Relaxed structures from a DFT study of these cases:
- rutile TiO2 with 2 Al for Ti and 1 O vacancy in 24 formula units; lowest arrangement found, stress-free
- anatase TiO2 with 2 Al for Ti and 1 O vacancy in 24 formula units; lowest arrangement found, stress-free
- corundum Al2O3; stress-free

They can include metastable forms, forms that only their symmetry keeps from distorting, and reference structures, such as a clean host or a free molecule. Many lattices were held, and may come from another functional. Learned potentials proposed many of the starting structures, and made any amorphous part.

A crystal, started in the rutile structure (Al2Ti22O47), loosely relaxed in PBEsol with the lattice free:
{"group": "Cm", "cell": {"a": 13.055, "b": 12.869, "c": 8.814, "beta": 90.12}, "sites": [["Al", "2a", 0.2517, 0.5, 0.1686], ["Al", "2a", 0.2685, 0.5, 0.4802], ["O", "2a", 0.1476, 0, 0.6664], ["O", "2a", 0.1529, 0, 0.3269], ["O", "2a", 0.1532, 0, 0.0004], ["O", "2a", 0.1581, 0.5, 0.0015], ["O", "2a", 0.1594, 0.5, 0.3354], ["O", "2a", 0.3388, 0.5, 0.6613], ["O", "2a", 0.3403, 0, 0.6647], ["O", "2a", 0.3474, 0, 0.3389], ["O", "2a", 0.3485, 0, 0.9953], ["O", "2a", 0.3522, 0.5, 0.3209], ["O", "2a", 0.3527, 0.5, 0.0107], ["O", "4b", 0.0026, 0.0986, 0.164], ["O", "4b", 0.0031, 0.4033, 0.1661], ["O", "4b", 0.0056, 0.4039, 0.8268], ["O", "4b", 0.0059, 0.4038, 0.5049], ["O", "4b", 0.0966, 0.2512, 0.3326], ["O", "4b", 0.0969, 0.2481, 0.6662], ["O", "4b", 0.097, 0.2504, 0.9984], ["O", "4b", 0.2466, 0.3522, 0.83], ["O", "4b", 0.2473, 0.1547, 0.4987], ["O", "4b", 0.248, 0.3547, 0.5005], ["O", "4b", 0.249, 0.1533, 0.8317], ["O", "4b", 0.2496, 0.3507, 0.1652], ["O", "4b", 0.2502, 0.1539, 0.1659], ["O", "4b", 0.4014, 0.2486, 0.6653], ["O", "4b", 0.4016, 0.2493, 0.3335], ["O", "4b", 0.4017, 0.2487, 0.9976], ["O", "4b", 0.4964, 0.4025, 0.832], ["O", "4b", 0.4979, 0.4024, 0.4987], ["Ti", "2a", 0.0089, 0, 0.0024], ["Ti", "2a", 0.0168, 0.5, 0.9968], ["Ti", "2a", 0.0195, 0.5, 0.3359], ["Ti", "2a", 0.2369, 0, 0.4916], ["Ti", "2a", 0.2459, 0, 0.8411], ["Ti", "2a", 0.2658, 0, 0.1711], ["Ti", "2a", 0.2721, 0.5, 0.851], ["Ti", "2a", 0.4748, 0, 0.6654], ["Ti", "2a", 0.4946, 0.5, 0.3292], ["Ti", "2a", 0.4983, 0.5, 0.6651], ["Ti", "4b", 0.0016, 0.2495, 0.8343], ["Ti", "4b", 0.0021, 0.2497, 0.5015], ["Ti", "4b", 0.2461, 0.2506, 0.005], ["Ti", "4b", 0.2461, 0.2569, 0.336], ["Ti", "4b", 0.2526, 0.2515, 0.6674], ["Ti", "4b", 0.4932, 0.2476, 0.168]]}

A crystal, started in the rutile structure (Al2Ti22O47), loosely relaxed in PBEsol with the lattice free:
{"group": "Cm", "cell": {"a": 13.06, "b": 12.871, "c": 8.815, "beta": 90.0}, "sites": [["Al", "2a", 0.2506, 0.5, 0.5015], ["Al", "2a", 0.2533, 0, 0.8325], ["O", "2a", 0.1476, 0.5, 0.6552], ["O", "2a", 0.1479, 0.5, 0.3466], ["O", "2a", 0.1503, 0, 0.6746], ["O", "2a", 0.1517, 0, 0.331], ["O", "2a", 0.1609, 0, 0.9953], ["O", "2a", 0.1618, 0.5, 0.0001], ["O", "2a", 0.343, 0.5, 0.3357], ["O", "2a", 0.3437, 0.5, 0.6658], ["O", "2a", 0.3445, 0, 0.6692], ["O", "2a", 0.347, 0, 0.3367], ["O", "2a", 0.3493, 0, 0.997], ["O", "4b", 0.0022, 0.4026, 0.8338], ["O", "4b", 0.0024, 0.4027, 0.1679], ["O", "4b", 0.0983, 0.2496, 0.333], ["O", "4b", 0.0984, 0.249, 0.6687], ["O", "4b", 0.0988, 0.2486, 0.0007], ["O", "4b", 0.2498, 0.1534, 0.5005], ["O", "4b", 0.2507, 0.3504, 0.5008], ["O", "4b", 0.251, 0.1526, 0.1675], ["O", "4b", 0.2516, 0.1514, 0.8337], ["O", "4b", 0.253, 0.3505, 0.8358], ["O", "4b", 0.2532, 0.3515, 0.1654], ["O", "4b", 0.4029, 0.2506, 0.3337], ["O", "4b", 0.4034, 0.2475, 0.0009], ["O", "4b", 0.4036, 0.2505, 0.6676], ["O", "4b", 0.4944, 0.4037, 0.8401], ["O", "4b", 0.4955, 0.4039, 0.1619], ["O", "4b", 0.4969, 0.0983, 0.5007], ["O", "4b", 0.4981, 0.4031, 0.5004], ["Ti", "2a", 0.0264, 0, 0.0001], ["Ti", "2a", 0.2289, 0.5, 0.1869], ["Ti", "2a", 0.2296, 0.5, 0.8114], ["Ti", "2a", 0.2328, 0, 0.5097], ["Ti", "2a", 0.2543, 0, 0.1796], ["Ti", "2a", 0.4845, 0.5, 0.3311], ["Ti", "2a", 0.4853, 0, 0.6662], ["Ti", "2a", 0.4873, 0.5, 0.6705], ["Ti", "2a", 0.4894, 0, 0.0009], ["Ti", "2a", 0.4927, 0, 0.3381], ["Ti", "4b", 0.0014, 0.2511, 0.837], ["Ti", "4b", 0.0062, 0.248, 0.5031], ["Ti", "4b", 0.2487, 0.2459, 0.0003], ["Ti", "4b", 0.2517, 0.2553, 0.3383], ["Ti", "4b", 0.256, 0.2497, 0.6693], ["Ti", "4b", 0.4966, 0.2492, 0.1696]]}

A crystal, started in the rutile structure (Al2Ti22O47), loosely relaxed in PBEsol with the lattice free:
{"group": "Cm", "cell": {"a": 13.042, "b": 12.866, "c": 8.823, "beta": 90.01}, "sites": [["Al", "2a", 0.2527, 0, 0.8322], ["Al", "2a", 0.4995, 0.5, 0.6682], ["O", "2a", 0.0884, 0, 0.1679], ["O", "2a", 0.0896, 0.5, 0.1662], ["O", "2a", 0.0952, 0.5, 0.839], ["O", "2a", 0.0975, 0.5, 0.4982], ["O", "2a", 0.101, 0, 0.5135], ["O", "2a", 0.1047, 0, 0.8213], ["O", "2a", 0.3976, 0, 0.1683], ["O", "2a", 0.3995, 0, 0.8303], ["O", "2a", 0.4026, 0, 0.5022], ["O", "2a", 0.4066, 0.5, 0.5031], ["O", "2a", 0.4081, 0.5, 0.8333], ["O", "4b", 0.15, 0.2508, 0.1671], ["O", "4b", 0.1502, 0.2508, 0.8348], ["O", "4b", 0.1506, 0.2506, 0.4992], ["O", "4b", 0.2461, 0.0973, 0.3342], ["O", "4b", 0.2463, 0.0961, 0.9967], ["O", "4b", 0.2516, 0.0979, 0.6696], ["O", "4b", 0.2517, 0.403, 0.6676], ["O", "4b", 0.2544, 0.4036, 0.0056], ["O", "4b", 0.2546, 0.4038, 0.3286], ["O", "4b", 0.3459, 0.2505, 0.8343], ["O", "4b", 0.3462, 0.2472, 0.1671], ["O", "4b", 0.3466, 0.2502, 0.4999], ["O", "4b", 0.496, 0.3518, 0.3315], ["O", "4b", 0.4965, 0.3518, 0.0026], ["O", "4b", 0.4969, 0.1534, 0.0005], ["O", "4b", 0.4984, 0.1529, 0.334], ["O", "4b", 0.4988, 0.3507, 0.6672], ["O", "4b", 0.4989, 0.1538, 0.667], ["Ti", "2a", 0.0117, 0.5, 0.6719], ["Ti", "2a", 0.0184, 0, 0.3567], ["Ti", "2a", 0.0222, 0, 0.9783], ["Ti", "2a", 0.2248, 0.5, 0.1655], ["Ti", "2a", 0.2518, 0, 0.171], ["Ti", "2a", 0.2572, 0, 0.5083], ["Ti", "2a", 0.2627, 0.5, 0.5044], ["Ti", "2a", 0.2647, 0.5, 0.8396], ["Ti", "2a", 0.4867, 0, 0.9925], ["Ti", "2a", 0.4964, 0, 0.3435], ["Ti", "4b", 0.0006, 0.2513, 0.1684], ["Ti", "4b", 0.2421, 0.2471, 0.6689], ["Ti", "4b", 0.2468, 0.2427, 0.0021], ["Ti", "4b", 0.2534, 0.2521, 0.3349], ["Ti", "4b", 0.4918, 0.2531, 0.8338], ["Ti", "4b", 0.4974, 0.2531, 0.5045]]}

A crystal, started in the rutile structure (Al2Ti22O47), loosely relaxed in PBEsol with the lattice free:
{"group": "Cm", "cell": {"a": 13.026, "b": 12.885, "c": 8.818, "beta": 90.13}, "sites": [["Al", "2a", 0.0043, 0.5, 0.9986], ["Al", "2a", 0.4816, 0.5, 0.3493], ["O", "2a", 0.0932, 0, 0.84], ["O", "2a", 0.0939, 0, 0.4894], ["O", "2a", 0.0946, 0.5, 0.8367], ["O", "2a", 0.0969, 0.5, 0.5049], ["O", "2a", 0.1016, 0.5, 0.1637], ["O", "2a", 0.3981, 0.5, 0.8231], ["O", "2a", 0.3985, 0.5, 0.5103], ["O", "2a", 0.4003, 0, 0.8387], ["O", "2a", 0.4017, 0, 0.4953], ["O", "2a", 0.4112, 0.5, 0.1712], ["O", "2a", 0.412, 0, 0.161], ["O", "4b", 0.0002, 0.3481, 0.6662], ["O", "4b", 0.0016, 0.3491, 0.0003], ["O", "4b", 0.0022, 0.1459, 0.3318], ["O", "4b", 0.0022, 0.1499, 0.0024], ["O", "4b", 0.0024, 0.3463, 0.3341], ["O", "4b", 0.0026, 0.152, 0.6671], ["O", "4b", 0.1535, 0.2501, 0.8341], ["O", "4b", 0.1536, 0.2489, 0.499], ["O", "4b", 0.1536, 0.2514, 0.1665], ["O", "4b", 0.2465, 0.0963, 0.0052], ["O", "4b", 0.2469, 0.4017, 0.6681], ["O", "4b", 0.247, 0.0967, 0.666], ["O", "4b", 0.2476, 0.0963, 0.3277], ["O", "4b", 0.252, 0.4024, 0.3342], ["O", "4b", 0.2533, 0.4025, 0.0006], ["O", "4b", 0.3487, 0.2485, 0.8335], ["O", "4b", 0.3489, 0.2498, 0.5001], ["O", "4b", 0.349, 0.2488, 0.167], ["Ti", "2a", 0.0105, 0, 0.6659], ["Ti", "2a", 0.0144, 0.5, 0.3377], ["Ti", "2a", 0.2341, 0.5, 0.8328], ["Ti", "2a", 0.2418, 0, 0.4946], ["Ti", "2a", 0.2496, 0.5, 0.1671], ["Ti", "2a", 0.2529, 0, 0.8347], ["Ti", "2a", 0.2554, 0.5, 0.5046], ["Ti", "2a", 0.2775, 0, 0.1656], ["Ti", "2a", 0.4788, 0.5, 0.9822], ["Ti", "2a", 0.4876, 0, 0.6634], ["Ti", "4b", 0.0007, 0.2499, 0.1608], ["Ti", "4b", 0.0025, 0.2434, 0.4924], ["Ti", "4b", 0.0038, 0.2557, 0.8297], ["Ti", "4b", 0.2497, 0.2512, 0.3298], ["Ti", "4b", 0.2514, 0.2504, 0.9972], ["Ti", "4b", 0.2536, 0.2494, 0.6634]]}

A crystal, started in the rutile structure (Al2Ti22O47), relaxed in PBEsol with the lattice free:
{"group": "Cm", "cell": {"a": 13.042, "b": 12.878, "c": 8.817, "beta": 90.01}, "sites": [["Al", "2a", 0.4974, 0.5, 0.9997], ["Al", "2a", 0.4975, 0.5, "1/3"], ["O", "2a", 0.089, 0, 0.1664], ["O", "2a", 0.0906, 0.5, 0.1662], ["O", "2a", 0.1004, 0, 0.4944], ["O", "2a", 0.1004, 0, 0.8385], ["O", "2a", 0.1032, 0.5, 0.5098], ["O", "2a", 0.1033, 0.5, 0.8224], ["O", "2a", 0.4029, 0.5, 0.1665], ["O", "2a", 0.4067, 0.5, 0.4978], ["O", "2a", 0.4067, 0, 0.4926], ["O", "2a", 0.4067, 0, 0.8396], ["O", "2a", 0.4067, 0.5, 0.835], ["O", "4b", 0.0002, 0.1503, 0.9991], ["O", "4b", 0.0002, 0.1502, 0.3336], ["O", "4b", 0.0013, 0.1515, 0.6664], ["O", "4b", 0.1529, 0.2491, 0.4997], ["O", "4b", 0.1529, 0.2486, 0.1662], ["O", "4b", 0.153, 0.2491, 0.8334], ["O", "4b", 0.2495, 0.4026, 0.3335], ["O", "4b", 0.2497, 0.4026, 0.9992], ["O", "4b", 0.2536, 0.0969, 0.6664], ["O", "4b", 0.2542, 0.0963, 0.3276], ["O", "4b", 0.2545, 0.0962, 0.0052], ["O", "4b", 0.2548, 0.4019, 0.6663], ["O", "4b", 0.3481, 0.2497, 0.499], ["O", "4b", 0.3481, 0.252, 0.1668], ["O", "4b", 0.3482, 0.2497, 0.8336], ["O", "4b", 0.4992, 0.1523, 0.6661], ["O", "4b", 0.4993, 0.1505, 0.0014], ["O", "4b", 0.4994, 0.1506, 0.3307], ["Ti", "2a", 0.0111, 0, 0.6665], ["Ti", "2a", 0.0219, 0.5, 0.3521], ["Ti", "2a", 0.022, 0.5, 0.9802], ["Ti", "2a", 0.224, 0, 0.1665], ["Ti", "2a", 0.248, 0, 0.4969], ["Ti", "2a", 0.2481, 0, 0.836], ["Ti", "2a", 0.2636, 0.5, 0.1665], ["Ti", "2a", 0.2653, 0.5, 0.5014], ["Ti", "2a", 0.2653, 0.5, 0.8317], ["Ti", "2a", 0.4883, 0, 0.6662], ["Ti", "4b", 0.0015, 0.2449, 0.1697], ["Ti", "4b", 0.247, 0.2498, 0.6675], ["Ti", "4b", 0.249, 0.2512, 0.3335], ["Ti", "4b", 0.2537, 0.2511, 0.0011], ["Ti", "4b", 0.496, 0.2507, 0.5009], ["Ti", "4b", 0.4998, 0.2508, 0.8383]]}

A crystal, started in the rutile structure (Al2Ti22O47), relaxed in r2SCAN+rVV10 with the lattice free:
{"group": "Amm2", "cell": {"a": 8.846, "b": 12.854, "c": 13.01}, "sites": [["Al", "4c", 0.3334, 0, 0.0027], ["O", "2b", 0.5, 0, 0.0971], ["O", "2b", 0.5, 0, 0.4095], ["O", "2b", 0.5, 0, 0.9114], ["O", "4c", 0.1576, 0, 0.397], ["O", "4c", 0.1696, 0, 0.0934], ["O", "4c", 0.1721, 0, 0.594], ["O", "4c", 0.1726, 0, 0.8999], ["O", "4d", 0, 0.097, 0.7472], ["O", "4d", 0, 0.0981, 0.2453], ["O", "4d", 0, 0.1514, 0.9991], ["O", "4d", 0, 0.1524, 0.5007], ["O", "4e", 0.5, 0.2474, 0.1523], ["O", "4e", 0.5, 0.2485, 0.8476], ["O", "8f", 0.1671, 0.2491, 0.8475], ["O", "8f", 0.1672, 0.2497, 0.6522], ["O", "8f", 0.3328, 0.1497, 0.0001], ["O", "8f", 0.333, 0.0975, 0.2506], ["O", "8f", 0.3354, 0.1506, 0.5015], ["O", "8f", 0.339, 0.0964, 0.7456], ["Ti", "2a", 0, 0, 0.5112], ["Ti", "2a", 0, 0, 0.989], ["Ti", "2b", 0.5, 0, 0.2365], ["Ti", "2b", 0.5, 0, 0.7762], ["Ti", "4c", 0.1652, 0, 0.2349], ["Ti", "4c", 0.1695, 0, 0.7518], ["Ti", "4c", 0.3147, 0, 0.4788], ["Ti", "4d", 0, 0.2498, 0.753], ["Ti", "4e", 0.5, 0.2441, 0.9991], ["Ti", "8f", 0.1688, 0.2491, 0.0022], ["Ti", "8f", 0.3338, 0.2489, 0.249]]}

A crystal, started in the rutile structure (Al2Ti22O47), relaxed in LDA with the lattice free:
{"group": "Amm2", "cell": {"a": 8.756, "b": 12.768, "c": 12.912}, "sites": [["Al", "4c", 0.3333, 0, 0.003], ["O", "2b", 0.5, 0, 0.0979], ["O", "2b", 0.5, 0, 0.4084], ["O", "2b", 0.5, 0, 0.9111], ["O", "4c", 0.1554, 0, 0.3969], ["O", "4c", 0.1682, 0, 0.0938], ["O", "4c", 0.1724, 0, 0.8996], ["O", "4c", 0.1743, 0, 0.5939], ["O", "4d", 0, 0.097, 0.7462], ["O", "4d", 0, 0.0983, 0.2459], ["O", "4d", 0, 0.1515, 0.999], ["O", "4d", 0, 0.1521, 0.5013], ["O", "4e", 0.5, 0.2476, 0.1523], ["O", "4e", 0.5, 0.2485, 0.8479], ["O", "8f", 0.1667, 0.2489, 0.8477], ["O", "8f", 0.1673, 0.2498, 0.652], ["O", "8f", 0.3326, 0.1499, 0.0002], ["O", "8f", 0.3326, 0.0976, 0.2513], ["O", "8f", 0.3357, 0.1503, 0.501], ["O", "8f", 0.3389, 0.0966, 0.7455], ["Ti", "2a", 0, 0, 0.512], ["Ti", "2a", 0, 0, 0.9897], ["Ti", "2b", 0.5, 0, 0.2381], ["Ti", "2b", 0.5, 0, 0.7756], ["Ti", "4c", 0.1653, 0, 0.2359], ["Ti", "4c", 0.1694, 0, 0.752], ["Ti", "4c", 0.3143, 0, 0.4784], ["Ti", "4d", 0, 0.2499, 0.7502], ["Ti", "4e", 0.5, 0.2447, 0.0004], ["Ti", "8f", 0.1687, 0.2492, 0.0006], ["Ti", "8f", 0.3337, 0.2491, 0.2498]]}
